Relaxed point defects in Ba3Sc2O5Cu2Se2 (I4/mmm)

Each is one defect in a periodic cell, named by the atoms that it adds and removes. Nearby atoms may have rearranged, and its site needn't be the most stable one. Unless it was free, the lattice is the bulk crystal's, which may come from another functional.

Sc in place of one Se atom (Ba27Cu18O45Sc19Se17, charge +1, atomic moments summing to 1.3 μB), relaxed in r2SCAN:
126
Lattice="12.5265 0 0 0 12.5265 0 6.2632 6.2632 13.9269" pbc="T T T"
Ba 2.076 2.075 0.015
Ba 6.261 2.075 0.004
Ba 10.445 2.076 0.012
Ba 2.075 6.262 0.003
Ba 6.262 6.261 0.035
Ba 10.447 6.26 0.002
Ba 2.076 10.445 0.013
Ba 6.26 10.446 0.002
Ba 10.446 10.445 0.012
Sc 4.171 4.17 1.973
Sc 8.352 4.17 1.973
Sc 12.526 4.174 1.977
Sc 12.525 8.347 1.978
Sc 4.171 8.351 1.973
Sc 8.353 8.352 1.974
Sc 4.174 12.525 1.976
Sc 8.348 12.524 1.977
Sc 12.525 12.525 1.993
O 4.175 2.087 2.243
O 8.349 2.088 2.241
O 12.526 2.09 2.246
O 2.088 4.173 2.243
O 6.262 4.181 2.242
O 10.436 4.173 2.24
O 4.183 6.261 2.242
O 8.343 6.261 2.241
O 12.526 6.26 2.234
O 2.089 8.347 2.242
O 6.262 8.341 2.241
O 10.436 8.347 2.241
O 4.175 10.435 2.24
O 8.349 10.435 2.241
O 12.526 10.432 2.244
O 2.091 12.525 2.245
O 6.261 12.525 2.234
O 10.433 12.525 2.244
Ba 6.262 2.119 3.943
Ba 2.118 6.26 3.943
Ba 10.411 6.26 3.94
Ba 6.262 10.411 3.939
Ba 2.089 2.089 3.963
Ba 10.437 2.092 3.958
Ba 6.264 6.262 3.978
Ba 2.092 10.437 3.957
Ba 10.437 10.437 3.957
Se 12.533 8.261 5.435
Se 8.262 12.532 5.437
Se 12.533 4.274 5.452
Se 4.276 12.531 5.451
Se 4.174 4.174 5.581
Se 8.36 4.176 5.57
Se 4.176 8.359 5.569
Se 8.359 8.358 5.558
Sc 12.521 12.519 6.421
Cu 10.443 4.25 6.945
Cu 12.513 6.284 6.949
Cu 10.454 8.278 6.927
Cu 14.618 8.285 6.95
Cu 4.25 10.441 6.946
Cu 8.279 10.454 6.927
Cu 6.284 12.513 6.95
Cu 8.285 14.617 6.95
Cu 6.279 4.183 6.972
Cu 14.607 4.261 6.954
Cu 4.183 6.279 6.971
Cu 8.378 6.28 6.967
Cu 6.28 8.378 6.966
Cu 15.086 12.525 7.039
Cu 4.264 14.608 6.955
Cu 12.523 15.081 7.039
Cu 12.533 9.954 7.053
Cu 9.957 12.534 7.053
Se 10.466 10.465 8.269
Se 14.588 10.465 8.276
Se 10.463 14.588 8.279
Se 14.588 14.588 8.273
Se 6.271 6.272 8.355
Se 10.455 6.265 8.377
Se 14.6 6.269 8.372
Se 6.265 10.454 8.376
Se 6.269 14.599 8.373
Ba 16.701 8.348 9.949
Ba 8.351 8.35 9.947
Ba 8.349 16.702 9.948
Ba 16.7 16.702 9.946
Ba 12.525 8.34 9.994
Ba 8.341 12.524 9.994
Ba 12.525 12.524 10.024
Ba 16.708 12.525 9.992
Ba 12.525 16.709 9.991
O 8.348 6.262 11.655
O 12.524 6.26 11.677
O 16.699 6.261 11.654
O 6.261 8.348 11.655
O 10.433 8.35 11.659
O 14.614 8.349 11.658
O 8.35 10.433 11.659
O 12.523 10.434 11.668
O 16.697 10.433 11.657
O 6.26 12.523 11.677
O 10.434 12.523 11.667
O 14.613 12.523 11.667
O 8.35 14.614 11.658
O 12.523 14.614 11.667
O 16.698 14.615 11.657
O 6.261 16.699 11.653
O 10.433 16.697 11.657
O 14.614 16.697 11.658
Sc 6.261 6.261 11.94
Sc 10.427 6.26 11.944
Sc 14.62 6.26 11.945
Sc 6.261 10.427 11.944
Sc 6.26 14.619 11.945
Sc 10.431 10.431 11.958
Sc 14.616 10.431 11.956
Sc 10.431 14.615 11.956
Sc 14.616 14.616 11.957
O 6.261 6.26 13.92
O 10.431 6.26 13.92
O 14.617 6.26 13.92
O 6.261 10.431 13.92
O 10.433 10.432 13.925
O 14.615 10.433 13.924
O 6.262 14.616 13.92
O 10.433 14.615 13.924
O 14.615 14.615 13.924

Sc in place of one Se atom (Ba27Cu18O45Sc19Se17, charge +3), relaxed in r2SCAN:
126
Lattice="12.5265 0 0 0 12.5265 0 6.2632 6.2632 13.9269" pbc="T T T"
Ba 2.083 2.074 0.016
Ba 6.284 2.07 0.009
Ba 10.452 2.072 0.007
O 0.018 4.143 0.012
O 4.155 4.148 0.028
O 8.382 4.148 0.019
Ba 10.457 6.242 0.007
Ba 2.075 6.259 0.034
O 4.191 8.334 0.001
O 8.377 8.37 0.026
Ba 10.45 10.444 0.011
Ba 6.266 10.45 0.031
O 8.38 12.507 0.011
Ba 6.282 6.244 0.111
Sc 12.536 12.515 1.946
Sc 4.16 4.164 1.996
Sc 8.358 4.169 1.989
Sc 12.54 4.17 1.996
Sc 4.183 8.341 1.966
Sc 8.361 8.365 1.996
Sc 12.527 8.355 1.956
Sc 4.172 12.523 1.956
Sc 8.355 12.512 1.995
O 6.262 4.184 2.245
O 4.194 6.256 2.246
O 8.341 6.264 2.244
O 12.529 6.268 2.213
O 2.093 8.341 2.201
O 6.268 8.33 2.243
O 4.183 10.432 2.199
O 6.258 12.524 2.214
O 4.152 2.078 2.264
O 8.357 2.084 2.257
O 12.534 2.067 2.294
O 2.089 4.169 2.28
O 10.442 4.168 2.26
O 10.447 8.374 2.262
O 8.357 10.436 2.275
O 12.532 10.441 2.266
O 2.084 12.519 2.266
O 10.458 12.518 2.29
Ba 6.22 2.116 3.9
Ba 10.42 2.105 3.906
Ba 2.129 6.303 3.922
Ba 10.411 6.306 3.898
Ba 2.115 10.411 3.9
Ba 6.22 10.396 3.917
Ba 2.101 2.051 3.983
Ba 6.261 6.264 3.988
Ba 10.473 10.425 3.979
Se 12.516 4.317 5.28
Se 8.207 12.531 5.272
Se 8.356 4.177 5.548
Se 4.161 4.168 5.587
Se 4.176 8.348 5.571
Se 12.551 8.294 5.561
Se 8.349 8.364 5.567
Se 4.234 12.496 5.571
Cu 14.675 12.096 6.75
Cu 10.429 8.209 6.842
Cu 12.944 10.377 6.754
Cu 4.355 14.607 6.848
Cu 14.613 4.359 6.856
Cu 10.404 4.455 6.851
Cu 8.158 10.424 6.852
Cu 8.083 14.651 6.857
Cu 6.278 4.174 6.968
Cu 12.537 6.16 6.969
Cu 4.181 6.291 6.97
Cu 8.38 6.281 6.973
Cu 14.632 8.263 6.975
Cu 6.245 8.355 6.977
Cu 4.277 10.397 6.972
Cu 6.389 12.503 6.969
Cu 9.541 12.571 7.098
Sc 12.202 12.842 7.082
Cu 12.468 15.499 7.102
Se 10.69 10.675 7.996
Se 14.364 14.355 8
Se 10.432 14.616 8.156
Se 14.608 6.222 8.398
Se 6.285 6.25 8.351
Se 10.475 6.306 8.409
Se 6.306 10.447 8.407
Se 6.231 14.579 8.412
Se 14.731 10.32 8.454
Ba 8.367 8.356 9.949
Ba 16.698 16.687 9.945
Ba 16.749 8.301 9.976
Ba 12.55 8.35 9.977
Ba 16.703 12.503 9.975
Ba 8.355 16.7 9.954
Ba 8.346 12.51 10.061
Ba 12.542 16.705 10.056
Ba 12.582 12.467 10.228
O 8.365 6.255 11.628
O 10.448 8.356 11.624
O 16.697 14.606 11.621
O 6.272 16.689 11.625
O 16.714 6.233 11.659
O 12.539 6.261 11.677
O 6.293 8.337 11.659
O 14.636 8.328 11.68
O 8.371 10.427 11.659
O 12.541 10.402 11.729
O 16.724 10.416 11.677
O 6.264 12.513 11.68
O 10.448 12.507 11.68
O 14.651 12.512 11.724
O 8.366 14.606 11.661
O 12.544 14.603 11.679
O 10.447 16.686 11.66
O 14.625 16.681 11.657
Sc 6.278 6.248 11.923
Sc 10.438 6.267 11.935
Sc 6.258 14.615 11.935
Sc 14.636 6.252 11.962
Sc 6.274 10.414 11.964
Sc 10.438 10.412 12.006
Sc 14.658 10.396 11.983
Sc 10.445 14.607 11.98
Sc 14.64 14.614 12.004
O 10.42 6.278 13.906
O 18.773 14.633 13.907
Ba 8.361 16.691 13.91
O 6.275 18.777 13.905

Sc in place of one Se atom (Ba27Cu18O45Sc19Se17, charge +5), relaxed in r2SCAN:
126
Lattice="12.5265 0 0 0 12.5265 0 6.2632 6.2632 13.9269" pbc="T T T"
Ba 6.264 2.06 0.013
O 4.142 4.137 0.026
O 8.386 4.14 0.027
Ba 2.061 6.263 0.013
Ba 10.466 6.262 0.013
O 4.137 8.389 0.028
O 8.389 8.388 0.029
Ba 6.263 10.466 0.014
Ba 6.263 6.265 0.178
Sc 12.527 12.527 1.929
Sc 4.168 4.166 1.98
Sc 8.359 4.167 1.982
Sc 12.526 4.168 1.976
Sc 4.167 8.359 1.983
Sc 8.361 8.36 1.984
Sc 12.528 8.358 1.98
Sc 4.169 12.525 1.975
Sc 8.359 12.526 1.978
O 6.263 4.195 2.242
O 4.197 6.262 2.24
O 8.331 6.264 2.241
O 12.528 6.262 2.194
O 6.264 8.33 2.241
O 6.264 12.525 2.193
O 4.164 2.087 2.26
O 8.363 2.088 2.259
O 12.527 2.067 2.326
O 2.088 4.16 2.258
O 10.439 4.162 2.256
O 2.089 8.362 2.264
O 10.44 8.362 2.26
O 4.163 10.439 2.261
O 8.366 10.439 2.26
O 12.528 10.46 2.324
O 2.068 12.526 2.325
O 10.461 12.527 2.325
Ba 2.115 2.115 3.923
Ba 6.263 2.144 3.873
Ba 10.411 2.118 3.92
Ba 2.145 6.257 3.873
Ba 10.381 6.261 3.87
Ba 2.115 10.411 3.923
Ba 6.267 10.382 3.868
Ba 10.414 10.411 3.918
Ba 6.264 6.264 3.992
Se 12.521 4.338 5.328
Se 12.528 8.188 5.317
Se 4.341 12.523 5.331
Se 8.191 12.528 5.313
Se 4.148 4.151 5.634
Se 8.374 4.153 5.624
Se 4.15 8.376 5.626
Se 8.381 8.382 5.62
Cu 14.559 4.448 6.828
Cu 10.468 4.465 6.815
Cu 10.49 8.066 6.824
Cu 14.561 8.058 6.811
Cu 4.479 10.473 6.805
Cu 8.071 10.492 6.826
Cu 4.462 14.562 6.819
Cu 8.078 14.567 6.82
Cu 6.274 4.176 6.978
Cu 4.177 6.275 6.98
Cu 8.375 6.281 6.982
Cu 12.513 6.273 6.961
Cu 6.28 8.374 6.982
Cu 12.518 9.725 6.979
Cu 6.287 12.511 6.96
Cu 9.721 12.524 6.983
Cu 15.306 12.512 6.975
Cu 12.5 15.306 6.974
Sc 12.517 12.522 7.424
Se 10.627 10.629 8.087
Se 14.408 10.633 8.095
Se 10.624 14.416 8.102
Se 14.41 14.418 8.072
Se 6.27 6.268 8.35
Se 10.476 6.262 8.432
Se 14.576 6.261 8.423
Se 6.264 10.476 8.433
Se 6.265 14.575 8.422
Ba 8.354 8.353 9.946
Ba 16.697 8.352 9.941
Ba 8.353 16.699 9.943
Ba 16.7 16.7 9.939
Ba 16.707 12.527 10.046
Ba 12.527 16.708 10.047
Ba 12.527 8.34 10.052
Ba 8.344 12.526 10.054
Ba 12.526 12.529 10.402
O 8.349 6.263 11.617
O 16.702 6.263 11.613
O 6.261 8.349 11.615
O 10.43 8.355 11.642
O 14.622 8.355 11.643
O 8.356 10.429 11.644
O 16.697 10.43 11.639
O 8.355 14.623 11.642
O 16.698 14.622 11.642
O 6.262 16.701 11.615
O 10.43 16.697 11.64
O 14.622 16.697 11.641
O 12.526 6.261 11.695
O 12.527 10.405 11.746
O 6.261 12.525 11.694
O 14.648 12.527 11.749
O 10.405 12.526 11.751
O 12.527 14.649 11.752
Sc 6.262 6.263 11.899
Sc 10.416 6.263 11.946
Sc 14.636 6.263 11.947
Sc 6.263 10.415 11.946
Sc 6.264 14.635 11.949
Sc 10.411 10.41 12.015
Sc 14.643 10.411 12.015
Sc 10.41 14.643 12.016
Sc 14.644 14.643 12.018
O 6.262 6.264 13.892
O 10.387 6.261 13.922
O 14.667 6.262 13.924
Ba 8.342 8.341 13.917
Ba 16.71 8.341 13.916
O 6.263 10.386 13.922
O 6.266 14.664 13.925
Ba 8.341 16.712 13.918
Ba 16.712 16.711 13.919

Sc in place of one Se atom (Ba27Cu18O45Sc19Se17, charge -1, atomic moments summing to 1.2 μB), loosely relaxed in r2SCAN:
126
Lattice="12.5265 0 0 0 12.5265 0 6.2632 6.2632 13.9269" pbc="T T T"
O 8.323 0.04 0.004
Ba 2.09 2.088 0.012
Ba 10.449 2.074 0.016
O 12.484 4.201 0.002
O 0.041 8.321 0.003
Ba 2.078 10.445 0.011
Ba 10.437 10.435 0.009
O 4.203 12.482 0.001
O 12.527 12.525 0.019
Sc 4.188 4.186 1.941
Sc 8.334 8.333 1.931
Sc 8.347 4.173 1.976
Sc 12.517 4.182 1.977
Sc 4.177 8.343 1.975
Sc 12.533 8.338 1.98
Sc 4.184 12.516 1.976
Sc 8.339 12.532 1.98
Sc 12.528 12.525 2.024
O 4.196 2.091 2.197
O 12.525 2.105 2.234
O 2.093 4.194 2.198
O 6.264 4.175 2.246
O 4.178 6.261 2.248
O 8.345 6.257 2.241
O 6.26 8.342 2.242
O 10.43 8.326 2.191
O 8.328 10.428 2.192
O 12.532 10.417 2.231
O 2.107 12.522 2.233
O 10.42 12.529 2.232
O 8.354 2.089 2.278
O 10.432 4.166 2.273
O 12.526 6.259 2.27
O 2.092 8.351 2.276
O 4.169 10.43 2.271
O 6.261 12.523 2.27
Ba 2.125 2.125 3.924
Ba 10.4 10.401 3.91
Ba 6.261 2.091 3.975
Ba 10.435 2.097 3.995
Ba 2.091 6.262 3.976
Ba 6.261 6.257 3.963
Ba 10.432 6.256 3.966
Ba 2.101 10.431 3.993
Ba 6.256 10.431 3.966
Se 4.182 4.184 5.573
Se 8.341 4.184 5.552
Se 12.539 4.252 5.576
Se 4.188 8.34 5.551
Se 8.344 8.341 5.555
Se 12.503 8.294 5.561
Se 4.247 12.541 5.58
Se 8.29 12.505 5.557
Sc 12.529 12.521 5.731
Cu 12.001 10.296 6.859
Cu 10.292 12.056 6.87
Cu 14.756 13.017 6.876
Cu 12.989 14.758 6.867
Cu 6.276 4.169 6.977
Cu 10.408 4.172 6.983
Cu 14.669 4.216 7.014
Cu 4.174 6.278 6.976
Cu 8.384 6.275 6.965
Cu 12.509 6.281 6.957
Cu 10.372 8.298 7.016
Cu 6.279 8.381 6.966
Cu 14.609 8.383 6.965
Cu 4.172 10.408 6.983
Cu 8.315 10.376 7.009
Cu 6.28 12.505 6.956
Cu 8.381 14.607 6.967
Cu 4.219 14.679 7.01
Se 14.54 10.529 8.191
Se 10.523 14.548 8.203
Se 6.271 6.269 8.349
Se 10.43 6.238 8.398
Se 14.624 6.3 8.377
Se 6.242 10.427 8.395
Se 6.297 14.62 8.379
Se 10.268 10.274 8.669
Se 14.776 14.781 8.664
Ba 12.532 12.528 9.84
Ba 12.538 8.347 9.945
Ba 8.346 12.535 9.948
Ba 16.706 12.522 9.94
Ba 12.525 16.708 9.942
Ba 8.289 8.287 10.017
Ba 16.678 8.375 9.955
Ba 8.375 16.677 9.956
Ba 16.759 16.759 10
O 12.529 10.443 11.645
O 10.444 12.528 11.645
O 14.611 12.525 11.646
O 12.526 14.611 11.645
O 8.351 6.238 11.715
O 12.528 6.263 11.665
O 16.704 6.282 11.71
O 6.239 8.349 11.715
O 10.436 8.327 11.729
O 14.61 8.362 11.653
O 8.329 10.434 11.73
O 16.691 10.447 11.651
O 6.263 12.526 11.665
O 8.363 14.61 11.655
O 16.727 14.619 11.724
O 6.283 16.702 11.71
O 10.447 16.69 11.653
O 14.62 16.726 11.725
Sc 10.431 10.429 11.893
Sc 14.608 10.447 11.937
Sc 10.449 14.605 11.936
Sc 14.627 14.625 11.886
Sc 6.264 6.263 11.989
Sc 10.446 6.252 11.95
Sc 14.61 6.274 11.954
Sc 6.253 10.444 11.951
Sc 6.275 14.608 11.954
Ba 12.507 8.355 13.908
O 14.612 10.437 13.92
O 10.462 10.461 13.894
Ba 8.357 12.506 13.907
Ba 12.527 12.524 13.858
Ba 16.695 12.543 13.907
O 10.441 14.608 13.919
O 14.589 14.589 13.886
Ba 12.544 16.693 13.907

Sc in place of one Se atom (Ba27Cu18O45Sc19Se17, charge -3), relaxed in r2SCAN:
126
Lattice="12.5265 0 0 0 12.5265 0 6.2632 6.2632 13.9269" pbc="T T T"
Ba 10.454 2.072 0.045
Ba 2.072 10.454 0.048
Ba 2.059 2.06 0.054
Ba 10.468 10.468 0.051
Sc 8.344 4.18 1.942
Sc 4.179 8.345 1.944
Sc 4.17 4.17 1.98
Sc 12.537 4.19 1.967
Sc 12.513 8.33 1.96
Sc 8.356 8.356 1.982
Sc 4.192 12.538 1.964
Sc 8.333 12.514 1.964
O 12.534 2.128 2.13
O 12.52 10.395 2.121
O 2.129 12.532 2.124
O 10.397 12.519 2.127
Sc 12.526 12.527 2.067
O 8.326 2.091 2.18
O 6.261 4.18 2.249
O 10.434 4.199 2.182
O 8.345 6.264 2.247
O 2.09 8.322 2.172
O 6.265 8.343 2.247
O 4.201 10.435 2.173
O 4.179 2.093 2.265
O 2.093 4.18 2.259
O 4.181 6.26 2.251
O 12.526 6.261 2.292
O 10.433 8.345 2.261
O 8.346 10.433 2.254
O 6.262 12.526 2.292
Ba 10.46 2.063 3.929
Ba 2.061 10.46 3.927
Ba 2.057 2.051 4.036
Ba 6.259 2.089 3.984
Ba 2.089 6.258 3.982
Ba 6.264 6.262 3.961
Ba 10.435 6.266 3.98
Ba 6.266 10.436 3.976
Ba 10.479 10.474 4.036
Se 4.188 8.343 5.546
Se 4.193 4.187 5.564
Se 8.348 4.188 5.552
Se 12.512 4.248 5.578
Se 12.527 8.25 5.578
Se 8.337 8.342 5.554
Se 4.27 12.507 5.587
Se 8.264 12.531 5.563
Sc 12.537 12.534 5.731
Cu 13.041 10.273 6.78
Cu 14.775 11.991 6.805
Cu 10.279 13.036 6.797
Cu 11.986 14.77 6.821
Cu 12.514 6.246 6.94
Cu 6.28 4.174 6.967
Cu 10.335 4.202 7.037
Cu 14.604 4.17 6.979
Cu 4.177 6.276 6.961
Cu 8.373 6.277 6.977
Cu 14.72 8.343 7.025
Cu 6.275 8.376 6.974
Cu 10.422 8.365 6.982
Cu 4.186 10.324 7.028
Cu 8.343 10.446 6.99
Cu 6.281 12.508 6.95
Cu 4.172 14.599 6.976
Cu 8.347 14.705 7.014
Se 10.459 10.472 8.259
Se 14.581 14.584 8.252
Se 14.627 6.247 8.383
Se 6.267 6.27 8.358
Se 10.427 6.283 8.403
Se 6.271 10.426 8.405
Se 6.252 14.627 8.386
Se 14.773 10.274 8.705
Se 10.265 14.78 8.708
Ba 12.525 12.53 9.783
Ba 12.51 8.347 9.928
Ba 8.346 12.515 9.935
Ba 16.704 12.546 9.927
Ba 12.541 16.704 9.931
Ba 16.68 16.682 9.948
Ba 16.769 8.282 10.024
Ba 8.373 8.376 9.958
Ba 8.288 16.766 10.022
O 12.528 6.264 11.624
O 10.448 8.365 11.645
O 12.526 10.445 11.641
O 6.261 12.528 11.625
O 10.444 12.526 11.642
O 14.608 12.531 11.642
O 12.531 14.611 11.643
O 16.69 14.61 11.641
O 14.607 16.691 11.647
O 16.697 6.239 11.707
O 8.358 6.287 11.716
O 14.615 8.328 11.725
O 6.287 8.359 11.711
O 8.363 10.449 11.653
O 16.726 10.439 11.727
O 8.328 14.616 11.733
O 6.24 16.697 11.712
O 10.439 16.727 11.735
Sc 10.454 6.277 11.946
Sc 14.604 6.252 11.943
Sc 10.45 10.449 11.927
Sc 14.626 10.431 11.882
Sc 6.274 10.452 11.945
Sc 6.251 14.603 11.943
Sc 10.431 14.626 11.885
Sc 14.608 14.607 11.931
Sc 6.265 6.265 11.987
Ba 12.527 12.527 13.845
O 10.523 6.316 13.914
O 18.785 6.268 13.922
Ba 12.55 8.366 13.906
O 10.447 10.445 13.917
O 6.306 10.517 13.916
O 14.585 10.467 13.89
Ba 8.365 12.547 13.909
Ba 16.687 12.502 13.906
O 18.736 14.529 13.911
O 10.472 14.581 13.892
O 14.608 14.608 13.918
Ba 12.505 16.687 13.909
O 14.535 18.745 13.912

Sc in place of one Se atom (Ba27Cu18O45Sc19Se17, charge +2, atomic moments summing to 0.6 μB), relaxed in r2SCAN:
126
Lattice="12.5265 0 0 0 12.5265 0 6.2632 6.2632 13.9269" pbc="T T T"
Ba 2.084 2.083 0.018
Ba 6.287 2.076 -0.001
O 0.028 4.157 0.007
O 4.168 4.155 0.015
Ba 2.081 6.26 0.041
O 4.187 8.34 0.002
O 8.372 8.361 0.016
Ba 6.268 10.446 0.039
Ba 10.442 10.445 0.013
O 8.368 12.501 0.008
Ba 6.278 6.25 0.063
Sc 4.165 4.169 1.989
Sc 8.35 4.177 1.959
Sc 12.539 4.175 1.99
Sc 4.183 8.344 1.969
Sc 8.358 8.362 1.99
Sc 12.528 8.353 1.963
Sc 4.174 12.523 1.962
Sc 8.351 12.516 1.992
Sc 12.531 12.52 1.952
O 8.346 2.092 2.215
O 6.261 4.183 2.236
O 10.436 4.181 2.214
O 4.185 6.26 2.243
O 8.345 6.266 2.235
O 12.531 6.271 2.22
O 2.092 8.341 2.212
O 6.267 8.342 2.241
O 4.185 10.434 2.21
O 6.255 12.524 2.22
O 4.153 2.08 2.26
O 12.534 2.075 2.261
O 2.091 4.171 2.265
O 10.446 8.373 2.262
O 8.357 10.436 2.264
O 12.531 10.442 2.267
O 2.084 12.52 2.268
O 10.452 12.52 2.26
Ba 6.222 2.114 3.915
Ba 10.409 2.118 3.887
Ba 2.114 6.295 3.947
Ba 10.417 6.299 3.915
Ba 2.106 10.417 3.921
Ba 6.229 10.413 3.942
Ba 2.099 2.048 3.981
Ba 6.263 6.264 3.965
Ba 10.481 10.429 3.978
Se 8.257 12.553 5.247
Se 12.5 4.26 5.256
Se 4.187 4.192 5.537
Se 8.346 4.185 5.529
Se 8.334 8.342 5.519
Se 12.535 8.267 5.622
Se 4.184 8.35 5.57
Se 4.243 12.514 5.619
Cu 12.934 10.387 6.768
Cu 14.64 12.078 6.754
Sc 12.152 12.889 6.784
Cu 10.365 4.355 6.902
Cu 10.371 8.341 6.908
Cu 4.185 14.667 6.92
Cu 8.159 14.669 6.891
Cu 6.273 4.174 6.958
Cu 14.745 4.219 6.995
Cu 12.553 6.027 6.967
Cu 4.188 6.285 6.971
Cu 8.385 6.285 6.963
Cu 6.262 8.342 6.985
Cu 14.667 8.329 6.999
Cu 8.302 10.291 6.987
Cu 4.209 10.392 6.992
Cu 6.492 12.501 6.965
Cu 9.496 12.519 7.15
Cu 12.513 15.538 7.157
Se 10.607 10.61 8.089
Se 14.437 14.438 8.082
Se 10.442 14.6 8.184
Se 6.29 6.247 8.352
Se 14.612 6.221 8.37
Se 10.471 6.3 8.365
Se 6.309 10.447 8.371
Se 6.224 14.592 8.361
Se 14.726 10.324 8.537
Ba 12.539 8.34 9.956
Ba 16.753 8.3 9.977
Ba 8.372 8.351 9.961
Ba 16.711 12.515 9.955
Ba 8.357 16.696 9.954
Ba 16.702 16.685 9.957
Ba 8.337 12.517 10.067
Ba 12.564 12.49 10.116
Ba 12.539 16.714 10.065
O 8.364 6.251 11.634
O 10.447 8.351 11.632
O 16.7 14.608 11.631
O 6.276 16.69 11.633
O 16.715 6.235 11.671
O 12.535 6.263 11.679
O 6.293 8.338 11.669
O 14.631 8.326 11.682
O 8.37 10.429 11.661
O 12.534 10.411 11.685
O 16.727 10.42 11.682
O 6.262 12.518 11.682
O 10.45 12.515 11.677
O 14.642 12.519 11.685
O 8.363 14.611 11.668
O 12.538 14.603 11.676
O 10.443 16.689 11.665
O 14.625 16.684 11.661
Sc 6.28 6.247 11.932
Sc 10.438 6.267 11.942
Sc 14.645 10.408 11.94
Sc 6.259 14.617 11.944
Sc 14.632 6.254 11.961
Sc 6.274 10.419 11.961
Sc 10.446 10.419 11.985
Sc 10.447 14.607 11.977
Sc 14.632 14.608 11.985
O 10.42 6.274 13.912
Ba 16.708 8.345 13.919
O 14.621 10.431 13.913
Ba 16.715 12.503 13.925
O 18.778 14.634 13.914
Ba 8.361 16.693 13.921
O 6.282 18.771 13.908

Sc in place of one Se atom (Ba27Cu18O45Sc19Se17, charge +4, atomic moments summing to 0.5 μB), relaxed in r2SCAN:
126
Lattice="12.5265 0 0 0 12.5265 0 6.2632 6.2632 13.9269" pbc="T T T"
Ba 2.077 2.076 0.006
Ba 6.264 2.062 0.015
Ba 10.448 2.077 0.004
O 4.141 4.137 0.028
O 8.387 4.139 0.028
Ba 2.063 6.262 0.015
Ba 10.463 6.262 0.015
O 4.138 8.387 0.029
O 8.389 8.387 0.03
Ba 2.077 10.448 0.005
Ba 10.449 10.448 0.006
Ba 6.263 10.463 0.015
Ba 6.263 6.264 0.17
Sc 12.526 12.526 1.933
Sc 4.163 4.162 1.987
Sc 8.363 4.162 1.988
Sc 12.527 4.167 1.979
Sc 4.163 8.363 1.989
Sc 8.365 8.363 1.989
Sc 12.527 8.358 1.982
Sc 4.168 12.526 1.979
Sc 8.359 12.525 1.981
O 6.264 4.192 2.239
O 4.194 6.262 2.239
O 8.334 6.263 2.238
O 12.528 6.262 2.189
O 6.264 8.332 2.238
O 6.263 12.525 2.188
O 4.161 2.085 2.261
O 8.366 2.085 2.261
O 12.527 2.069 2.3
O 2.086 4.158 2.26
O 10.441 4.159 2.259
O 2.086 8.365 2.264
O 10.442 8.365 2.261
O 4.161 10.44 2.261
O 8.368 10.44 2.261
O 12.527 10.457 2.298
O 2.07 12.525 2.3
O 10.458 12.525 2.298
Ba 2.095 2.094 3.95
Ba 6.262 2.141 3.879
Ba 10.432 2.096 3.945
Ba 2.142 6.26 3.879
Ba 10.385 6.262 3.876
Ba 2.096 10.431 3.947
Ba 6.264 10.385 3.876
Ba 10.433 10.431 3.946
Ba 6.263 6.263 3.99
Se 12.522 4.34 5.326
Se 12.526 8.19 5.314
Se 4.341 12.523 5.328
Se 8.192 12.525 5.312
Se 4.153 4.154 5.615
Se 8.374 4.152 5.61
Se 4.152 8.375 5.612
Se 8.379 8.379 5.607
Cu 14.565 4.44 6.83
Cu 10.467 4.45 6.826
Cu 10.486 8.078 6.828
Cu 14.562 8.083 6.824
Cu 4.455 10.472 6.823
Cu 8.082 10.487 6.83
Cu 4.45 14.568 6.826
Cu 8.091 14.563 6.825
Cu 6.276 4.171 6.973
Cu 4.172 6.277 6.974
Cu 8.38 6.279 6.976
Cu 12.511 6.276 6.962
Cu 6.279 8.379 6.976
Cu 12.517 9.708 7.006
Cu 6.284 12.51 6.962
Cu 9.705 12.52 7.007
Cu 15.333 12.521 7.008
Cu 12.509 15.339 7.01
Sc 12.522 12.525 7.291
Se 10.605 10.607 8.096
Se 14.436 10.612 8.096
Se 10.604 14.44 8.101
Se 14.439 14.445 8.085
Se 6.27 6.268 8.345
Se 10.475 6.262 8.432
Se 14.577 6.263 8.419
Se 6.263 10.474 8.432
Se 6.266 14.576 8.418
Ba 8.355 8.355 9.946
Ba 16.696 8.353 9.943
Ba 8.353 16.696 9.944
Ba 16.699 16.697 9.939
Ba 12.527 8.344 10.047
Ba 8.345 12.525 10.049
Ba 16.707 12.527 10.043
Ba 12.527 16.707 10.045
Ba 12.526 12.527 10.341
O 8.35 6.263 11.618
O 16.701 6.263 11.616
O 6.261 8.349 11.618
O 10.432 8.355 11.644
O 14.62 8.355 11.645
O 8.356 10.431 11.646
O 16.696 10.432 11.641
O 8.356 14.619 11.645
O 16.697 14.62 11.643
O 6.262 16.7 11.616
O 10.431 16.696 11.642
O 14.621 16.696 11.643
O 12.526 6.262 11.695
O 12.526 10.41 11.741
O 6.262 12.525 11.695
O 10.41 12.526 11.743
O 14.643 12.526 11.743
O 12.527 14.643 11.744
Sc 6.262 6.262 11.899
Sc 10.416 6.262 11.946
Sc 14.635 6.262 11.947
Sc 6.263 10.415 11.945
Sc 6.263 14.634 11.948
Sc 10.414 10.413 12.014
Sc 14.639 10.413 12.014
Sc 10.413 14.639 12.015
Sc 14.64 14.639 12.015
O 6.262 6.262 13.891
O 10.394 6.261 13.922
O 14.659 6.262 13.924
O 6.262 10.392 13.922
O 6.264 14.657 13.924
